Relaxed structures: I4/mmm Sr2ZnN2(001) on P21/m PbTi3O7(001)

5 cells of Sr2ZnN2(001) on 3 of PbTi3O7(001), with [010] along [010]; the film is strained by +2.9% and −0.9% in the plane and −0.3% along its normal. The learned potential PET-MAD placed the film on the substrate, for up to three pairs of terminations. DFT then relaxed up to 6 Å on each side of the interface, with the rest of the substrate held and the rest of the film rigid, and the same atoms of each slab alone.

The interface (40 N, 84 O, 12 Pb, 40 Sr, 36 Ti and 20 Zn atoms), relaxed in r2SCAN+rVV10:
232
Lattice="3.8079 0 0 0 19.7543 0 0 0 60.48" pbc="T T F"
O 2.854 1.172 7.748
O 2.854 7.757 7.748
O 2.854 14.341 7.748
Pb 0.947 2.668 8.001
Pb 0.947 9.253 8.001
Pb 0.947 15.838 8.001
O 2.854 4.562 8.907
O 2.854 11.147 8.907
O 2.854 17.732 8.907
Ti 2.851 6.394 8.954
Ti 2.851 12.979 8.954
Ti 2.851 19.564 8.954
O 0.948 6.572 9.245
O 0.948 13.157 9.245
O 0.948 19.742 9.245
O 0.948 2.515 10.312
O 0.948 9.1 10.312
O 0.948 15.685 10.312
O 2.852 0.556 10.771
O 2.852 7.141 10.771
O 2.852 13.726 10.771
Ti 0.949 0.778 11.037
Ti 0.949 7.363 11.037
Ti 0.949 13.948 11.037
Pb 2.853 3.824 11.158
Pb 2.853 10.409 11.158
Pb 2.853 16.994 11.158
O 0.948 5.472 11.76
O 0.948 12.057 11.76
O 0.948 18.642 11.76
O 0.949 1.133 12.932
O 0.949 7.718 12.932
O 0.949 14.303 12.932
Ti 0.952 5.727 13.553
Ti 0.952 12.312 13.553
Ti 0.952 18.896 13.553
O 0.952 3.81 13.841
O 0.952 10.395 13.841
O 0.952 16.979 13.841
O 2.856 5.806 13.957
O 2.856 12.39 13.957
O 2.856 18.975 13.957
Ti 0.952 2.176 14.522
Ti 0.952 8.76 14.522
Ti 0.952 15.345 14.522
O 2.856 1.917 14.983
O 2.856 8.502 14.983
O 2.856 15.086 14.983
O 0.952 0.093 15.431
O 0.952 6.678 15.431
O 0.952 13.263 15.431
Ti 2.856 6.419 15.893
Ti 2.856 13.004 15.893
Ti 2.856 19.589 15.893
O 0.952 2.789 16.457
O 0.952 9.374 16.457
O 0.952 15.959 16.457
O 2.856 4.785 16.573
O 2.856 11.37 16.573
O 2.856 17.954 16.573
Ti 2.856 2.868 16.861
Ti 2.856 9.453 16.861
Ti 2.856 16.037 16.861
O 2.856 0.895 17.485
O 2.856 7.479 17.485
O 2.856 14.064 17.485
O 2.856 3.151 18.659
O 2.856 9.736 18.659
O 2.856 16.321 18.659
Pb 0.952 4.875 18.91
Pb 0.952 11.46 18.91
Pb 0.952 18.045 18.91
Ti 2.856 1.275 19.441
Ti 2.856 7.86 19.441
Ti 2.856 14.445 19.441
O 0.952 1.482 19.728
O 0.952 8.067 19.728
O 0.952 14.652 19.728
O 2.856 6.071 19.929
O 2.856 12.656 19.929
O 2.856 19.241 19.929
O 0.952 4.048 21.098
O 0.952 10.633 21.098
O 0.952 17.218 21.098
O 2.856 2.053 21.299
O 2.856 8.638 21.299
O 2.856 15.222 21.299
Ti 0.952 2.26 21.586
Ti 0.952 8.844 21.586
Ti 0.952 15.429 21.586
Pb 2.856 5.244 22.117
Pb 2.856 11.829 22.117
Pb 2.856 18.414 22.117
O 0.952 0.384 22.368
O 0.952 6.968 22.368
O 0.952 13.553 22.368
O 0.953 2.671 23.544
O 0.953 9.238 23.577
O 0.952 15.801 23.57
Ti 0.954 7.267 24.102
Ti 0.953 0.671 24.159
Ti 0.953 13.866 24.162
O 2.857 7.326 24.402
O 2.857 0.774 24.544
O 0.954 5.358 24.488
O 2.856 13.841 24.535
O 0.952 18.538 24.485
O 0.953 11.906 24.591
Ti 0.954 3.725 25.137
Ti 0.952 16.909 25.172
Ti 0.954 10.308 25.263
O 2.856 16.756 25.529
O 2.858 3.532 25.568
O 2.858 9.913 25.659
O 0.953 1.627 26.046
O 0.954 8.077 26.027
O 0.952 14.617 26.064
Ti 2.858 7.917 26.263
Ti 2.857 1.373 26.472
Ti 2.857 14.23 26.511
O 2.858 6.245 26.955
O 0.952 17.454 27.218
O 0.955 4.351 27.258
O 0.954 10.633 27.317
O 2.855 19.533 27.278
O 2.857 12.696 27.385
Ti 2.859 4.439 27.598
Ti 2.855 17.448 27.615
O 2.856 15.519 27.813
O 2.859 2.515 27.944
Ti 2.858 10.451 27.894
O 2.858 8.527 28.055
Sr 0.955 6.885 28.598
Sr 0.949 19.534 29.105
Sr 0.954 12.54 29.223
N 2.859 5.002 29.452
Sr 0.952 15.701 29.469
N 2.856 17.67 29.482
Sr 0.956 2.924 29.569
N 2.86 10.729 29.66
N 2.854 14.104 30.115
N 2.846 1.113 30.206
Zn 2.869 5.463 31.278
Zn 2.871 10.177 31.418
Zn 2.865 17.799 31.38
Zn 2.871 13.815 31.833
Zn 2.87 1.659 31.866
N 2.879 5.845 33.052
N 2.878 9.769 33.193
N 2.876 17.725 33.21
Sr 0.973 7.85 33.371
N 2.889 2.006 33.61
Sr 0.978 3.831 33.597
Sr 0.974 11.831 33.606
N 2.883 13.712 33.619
Sr 0.973 15.712 33.578
Sr 0.971 19.644 33.575
Sr 2.878 1.898 35.931
Sr 2.878 5.849 35.931
Sr 2.878 9.799 35.931
Sr 2.878 13.75 35.931
Sr 2.878 17.701 35.931
N 0.975 3.873 36.122
N 0.975 7.824 36.122
N 0.975 11.775 36.122
N 0.975 15.726 36.122
N 0.975 19.677 36.122
Zn 0.975 3.873 37.949
Zn 0.975 7.824 37.949
Zn 0.975 11.775 37.949
Zn 0.975 15.726 37.949
Zn 0.975 19.677 37.949
N 0.975 3.873 39.776
N 0.975 7.824 39.776
N 0.975 11.775 39.776
N 0.975 15.726 39.776
N 0.975 19.677 39.776
Sr 2.879 1.898 39.967
Sr 2.879 5.848 39.967
Sr 2.879 9.799 39.967
Sr 2.879 13.75 39.967
Sr 2.879 17.701 39.967
Sr 0.975 3.873 42.304
Sr 0.975 7.824 42.304
Sr 0.975 11.775 42.304
Sr 0.975 15.726 42.304
Sr 0.975 19.677 42.304
N 2.879 1.898 42.495
N 2.879 5.849 42.495
N 2.879 9.8 42.495
N 2.879 13.751 42.495
N 2.879 17.701 42.495
Zn 2.879 1.898 44.322
Zn 2.879 5.848 44.322
Zn 2.879 9.799 44.322
Zn 2.879 13.75 44.322
Zn 2.879 17.701 44.322
N 2.879 1.898 46.149
N 2.879 5.849 46.149
N 2.879 9.8 46.149
N 2.879 13.751 46.149
N 2.879 17.701 46.149
Sr 0.975 3.873 46.34
Sr 0.975 7.824 46.34
Sr 0.975 11.775 46.34
Sr 0.975 15.726 46.34
Sr 0.975 19.677 46.34
Sr 2.874 1.897 48.669
Sr 2.874 5.848 48.669
Sr 2.874 9.799 48.669
Sr 2.874 13.75 48.669
Sr 2.874 17.701 48.669
N 0.974 3.873 48.848
N 0.974 7.824 48.848
N 0.974 11.775 48.848
N 0.974 15.726 48.848
N 0.974 19.677 48.848
Zn 0.977 3.875 50.671
Zn 0.977 7.825 50.671
Zn 0.977 11.776 50.671
Zn 0.977 15.727 50.671
Zn 0.977 19.678 50.671
N 0.979 3.874 52.492
N 0.979 7.825 52.492
N 0.979 11.776 52.492
N 0.979 15.726 52.492
N 0.979 19.677 52.492
Sr 2.884 1.9 52.766
Sr 2.884 5.851 52.766
Sr 2.884 9.802 52.766
Sr 2.884 13.752 52.766
Sr 2.884 17.703 52.766

The strained slab of I4/mmm Sr2ZnN2(001) alone (40 N, 40 Sr and 20 Zn atoms), relaxed in r2SCAN+rVV10:
100
Lattice="3.8079 0 0 0 19.7543 0 0 0 38.4" pbc="T T F"
Sr 0.98 3.885 7.615
Sr 0.981 7.837 7.615
Sr 0.982 11.787 7.615
Sr 0.979 15.738 7.615
Sr 0.984 19.689 7.615
N 2.883 1.909 7.832
N 2.883 5.86 7.832
N 2.883 9.81 7.833
N 2.882 13.762 7.833
N 2.881 17.712 7.833
Zn 2.883 1.91 9.656
Zn 2.883 5.861 9.656
Zn 2.883 9.812 9.656
Zn 2.883 13.763 9.656
Zn 2.883 17.713 9.656
N 2.882 1.911 11.477
N 2.882 5.862 11.477
N 2.882 9.813 11.477
N 2.882 13.764 11.477
N 2.882 17.714 11.477
Sr 0.979 3.885 11.672
Sr 0.979 7.836 11.672
Sr 0.978 11.787 11.673
Sr 0.979 15.738 11.673
Sr 0.978 19.689 11.672
Sr 2.882 1.91 13.995
Sr 2.882 5.861 13.995
Sr 2.882 9.812 13.995
Sr 2.882 13.763 13.995
Sr 2.882 17.713 13.995
N 0.978 3.886 14.186
N 0.978 7.837 14.186
N 0.978 11.787 14.186
N 0.978 15.738 14.186
N 0.978 19.689 14.186
Zn 0.978 3.885 16.013
Zn 0.978 7.836 16.013
Zn 0.978 11.787 16.013
Zn 0.978 15.738 16.013
Zn 0.978 19.689 16.013
N 0.978 3.886 17.84
N 0.978 7.837 17.84
N 0.978 11.787 17.84
N 0.978 15.738 17.84
N 0.978 19.689 17.84
Sr 2.882 1.91 18.031
Sr 2.882 5.861 18.031
Sr 2.882 9.812 18.031
Sr 2.882 13.762 18.031
Sr 2.882 17.713 18.031
Sr 0.978 3.885 20.368
Sr 0.978 7.836 20.368
Sr 0.978 11.787 20.368
Sr 0.978 15.738 20.368
Sr 0.978 19.689 20.368
N 2.882 1.91 20.559
N 2.882 5.861 20.559
N 2.882 9.812 20.559
N 2.882 13.763 20.559
N 2.882 17.714 20.559
Zn 2.882 1.91 22.386
Zn 2.882 5.861 22.386
Zn 2.882 9.812 22.386
Zn 2.882 13.762 22.386
Zn 2.882 17.713 22.386
N 2.882 1.91 24.213
N 2.882 5.861 24.213
N 2.882 9.812 24.213
N 2.882 13.763 24.213
N 2.882 17.714 24.213
Sr 0.978 3.885 24.404
Sr 0.978 7.836 24.404
Sr 0.978 11.787 24.404
Sr 0.978 15.738 24.404
Sr 0.978 19.689 24.404
Sr 2.878 1.91 26.734
Sr 2.878 5.861 26.734
Sr 2.878 9.812 26.734
Sr 2.878 13.762 26.734
Sr 2.878 17.713 26.734
N 0.977 3.886 26.912
N 0.977 7.837 26.912
N 0.977 11.787 26.912
N 0.977 15.738 26.912
N 0.977 19.689 26.912
Zn 0.98 3.887 28.736
Zn 0.98 7.838 28.736
Zn 0.98 11.788 28.736
Zn 0.98 15.739 28.736
Zn 0.98 19.69 28.736
N 0.982 3.886 30.556
N 0.982 7.837 30.556
N 0.982 11.788 30.556
N 0.982 15.739 30.556
N 0.982 19.69 30.556
Sr 2.888 1.912 30.831
Sr 2.888 5.863 30.831
Sr 2.888 9.814 30.831
Sr 2.888 13.765 30.831
Sr 2.888 17.716 30.831

The interface (40 N, 84 O, 12 Pb, 40 Sr, 36 Ti and 20 Zn atoms), relaxed in r2SCAN+rVV10:
232
Lattice="3.8079 0 0 0 19.7543 0 0 0 60.48" pbc="T T F"
O 0.955 0.889 7.261
O 0.955 7.474 7.261
O 0.955 14.059 7.261
O 0.955 3.872 7.74
O 0.955 10.457 7.74
O 0.955 17.042 7.74
Ti 0.956 5.826 7.988
Ti 0.956 12.411 7.988
Ti 0.956 18.995 7.988
O 2.858 5.766 8.281
O 2.858 12.35 8.281
O 2.858 18.935 8.281
Ti 0.956 2.302 8.538
Ti 0.956 8.887 8.538
Ti 0.956 15.472 8.538
O 2.858 1.983 9.12
O 2.858 8.568 9.12
O 2.858 15.153 9.12
O 0.954 6.561 9.747
O 0.954 13.146 9.747
O 0.954 19.731 9.747
Ti 2.859 6.417 10.157
Ti 2.859 13.002 10.157
Ti 2.859 19.587 10.157
O 0.954 2.863 10.538
O 0.954 9.448 10.538
O 0.954 16.033 10.538
O 2.86 4.82 10.87
O 2.86 11.405 10.87
O 2.86 17.989 10.87
Ti 2.854 2.895 11.004
Ti 2.854 9.48 11.004
Ti 2.854 16.065 11.004
O 2.855 0.94 11.667
O 2.855 7.525 11.667
O 2.855 14.11 11.667
O 2.856 3.151 12.827
O 2.856 9.736 12.827
O 2.856 16.321 12.827
Pb 0.952 4.875 13.078
Pb 0.952 11.46 13.078
Pb 0.952 18.045 13.078
Ti 2.856 1.275 13.609
Ti 2.856 7.86 13.609
Ti 2.856 14.445 13.609
O 0.952 1.482 13.896
O 0.952 8.067 13.896
O 0.952 14.652 13.896
O 2.856 6.071 14.097
O 2.856 12.656 14.097
O 2.856 19.241 14.097
O 0.952 4.048 15.266
O 0.952 10.633 15.266
O 0.952 17.218 15.266
O 2.856 2.053 15.467
O 2.856 8.638 15.467
O 2.856 15.222 15.467
Ti 0.952 2.26 15.754
Ti 0.952 8.844 15.754
Ti 0.952 15.429 15.754
Pb 2.856 5.244 16.285
Pb 2.856 11.829 16.285
Pb 2.856 18.414 16.285
O 0.952 0.384 16.536
O 0.952 6.968 16.536
O 0.952 13.553 16.536
O 0.952 2.64 17.71
O 0.952 9.225 17.71
O 0.952 15.81 17.71
Ti 0.952 0.667 18.334
Ti 0.952 7.252 18.334
Ti 0.952 13.837 18.334
O 0.952 5.335 18.622
O 0.952 11.92 18.622
O 0.952 18.504 18.622
O 2.856 0.746 18.738
O 2.856 7.33 18.738
O 2.856 13.915 18.738
Ti 0.952 3.701 19.302
Ti 0.952 10.285 19.302
Ti 0.952 16.87 19.302
O 2.856 3.442 19.764
O 2.856 10.027 19.764
O 2.856 16.611 19.764
O 0.952 1.618 20.212
O 0.952 8.203 20.212
O 0.952 14.788 20.212
Ti 2.856 1.359 20.674
Ti 2.856 7.944 20.674
Ti 2.856 14.529 20.674
O 0.952 4.314 21.238
O 0.952 10.899 21.238
O 0.952 17.484 21.238
O 2.856 6.31 21.354
O 2.856 12.895 21.354
O 2.856 19.479 21.354
Ti 2.856 4.393 21.642
Ti 2.856 10.977 21.642
Ti 2.856 17.562 21.642
O 2.856 2.441 22.209
O 2.856 15.555 22.235
O 2.856 9.002 22.266
O 2.856 4.646 23.432
O 2.856 11.248 23.439
Pb 0.951 13.084 23.515
O 2.856 17.774 23.466
Pb 0.949 6.383 23.628
Ti 2.855 2.545 24.093
Ti 2.853 9.418 24.229
Ti 2.856 15.874 24.275
O 0.951 2.816 24.413
O 2.856 0.821 24.519
O 0.951 9.588 24.542
O 2.856 14.069 24.527
O 0.952 16.116 24.575
Pb 0.951 19.068 24.589
O 2.856 7.576 24.721
O 2.855 3.427 25.927
O 0.951 5.562 25.935
Ti 0.951 3.761 26.077
O 2.855 10.046 26.084
O 2.856 16.43 26.126
Ti 0.951 9.988 26.55
Ti 0.952 16.482 26.612
Pb 2.855 6.896 26.868
O 0.951 18.112 27.295
O 0.951 8.454 27.487
O 0.951 11.461 27.572
O 0.951 2.951 27.744
Pb 2.853 13.308 27.734
O 0.951 15.083 27.764
Pb 2.854 1.432 27.913
Sr 0.949 18.729 29.662
Sr 0.95 7.538 29.909
Sr 0.949 11.099 29.944
Sr 0.95 3.723 30.009
N 2.854 1.49 30.074
N 2.853 13.24 30.054
Sr 0.95 15.263 30.094
N 2.853 5.511 30.259
N 2.853 9.338 30.369
N 2.853 17.165 30.353
Zn 2.856 1.431 31.911
Zn 2.855 13.227 31.911
Zn 2.855 5.487 32.071
Zn 2.855 17.236 32.144
Zn 2.855 9.327 32.156
N 2.857 1.424 33.729
N 2.857 13.289 33.728
N 2.857 5.378 33.892
Sr 0.953 3.441 34.031
N 2.857 9.35 33.966
Sr 0.953 11.28 34.046
N 2.857 17.236 33.95
Sr 0.953 19.209 34.026
Sr 0.953 7.371 34.066
Sr 0.953 15.269 34.054
Sr 2.857 1.435 36.381
Sr 2.857 5.386 36.381
Sr 2.857 9.336 36.381
Sr 2.857 13.287 36.381
Sr 2.857 17.238 36.381
N 0.953 3.411 36.572
N 0.953 7.361 36.572
N 0.953 11.312 36.572
N 0.953 15.263 36.572
N 0.953 19.214 36.572
Zn 0.953 3.41 38.399
Zn 0.953 7.361 38.399
Zn 0.953 11.312 38.399
Zn 0.953 15.263 38.399
Zn 0.953 19.214 38.399
N 0.953 3.41 40.226
N 0.953 7.361 40.226
N 0.953 11.312 40.226
N 0.953 15.263 40.226
N 0.953 19.214 40.226
Sr 2.857 1.435 40.417
Sr 2.857 5.386 40.417
Sr 2.857 9.336 40.417
Sr 2.857 13.287 40.417
Sr 2.857 17.238 40.417
Sr 0.953 3.41 42.754
Sr 0.953 7.361 42.754
Sr 0.953 11.312 42.754
Sr 0.953 15.263 42.754
Sr 0.953 19.214 42.754
N 2.857 1.435 42.945
N 2.857 5.386 42.945
N 2.857 9.337 42.945
N 2.857 13.288 42.945
N 2.857 17.238 42.945
Zn 2.857 1.435 44.772
Zn 2.857 5.386 44.772
Zn 2.857 9.336 44.772
Zn 2.857 13.287 44.772
Zn 2.857 17.238 44.772
N 2.857 1.435 46.599
N 2.857 5.386 46.599
N 2.857 9.337 46.599
N 2.857 13.288 46.599
N 2.857 17.238 46.599
Sr 0.953 3.41 46.79
Sr 0.953 7.361 46.79
Sr 0.953 11.312 46.79
Sr 0.953 15.263 46.79
Sr 0.953 19.214 46.79
Sr 2.853 1.435 49.12
Sr 2.853 5.386 49.12
Sr 2.853 9.336 49.12
Sr 2.853 13.287 49.12
Sr 2.853 17.238 49.12
N 0.952 3.411 49.298
N 0.952 7.361 49.298
N 0.952 11.312 49.298
N 0.952 15.263 49.298
N 0.952 19.214 49.298
Zn 0.955 3.412 51.122
Zn 0.955 7.362 51.122
Zn 0.955 11.313 51.122
Zn 0.955 15.264 51.122
Zn 0.955 19.215 51.122
N 0.957 3.411 52.942
N 0.957 7.362 52.942
N 0.957 11.313 52.942
N 0.957 15.264 52.942
N 0.957 19.214 52.942
Sr 2.863 1.437 53.217
Sr 2.863 5.388 53.217
Sr 2.863 9.339 53.217
Sr 2.863 13.29 53.217
Sr 2.863 17.24 53.217
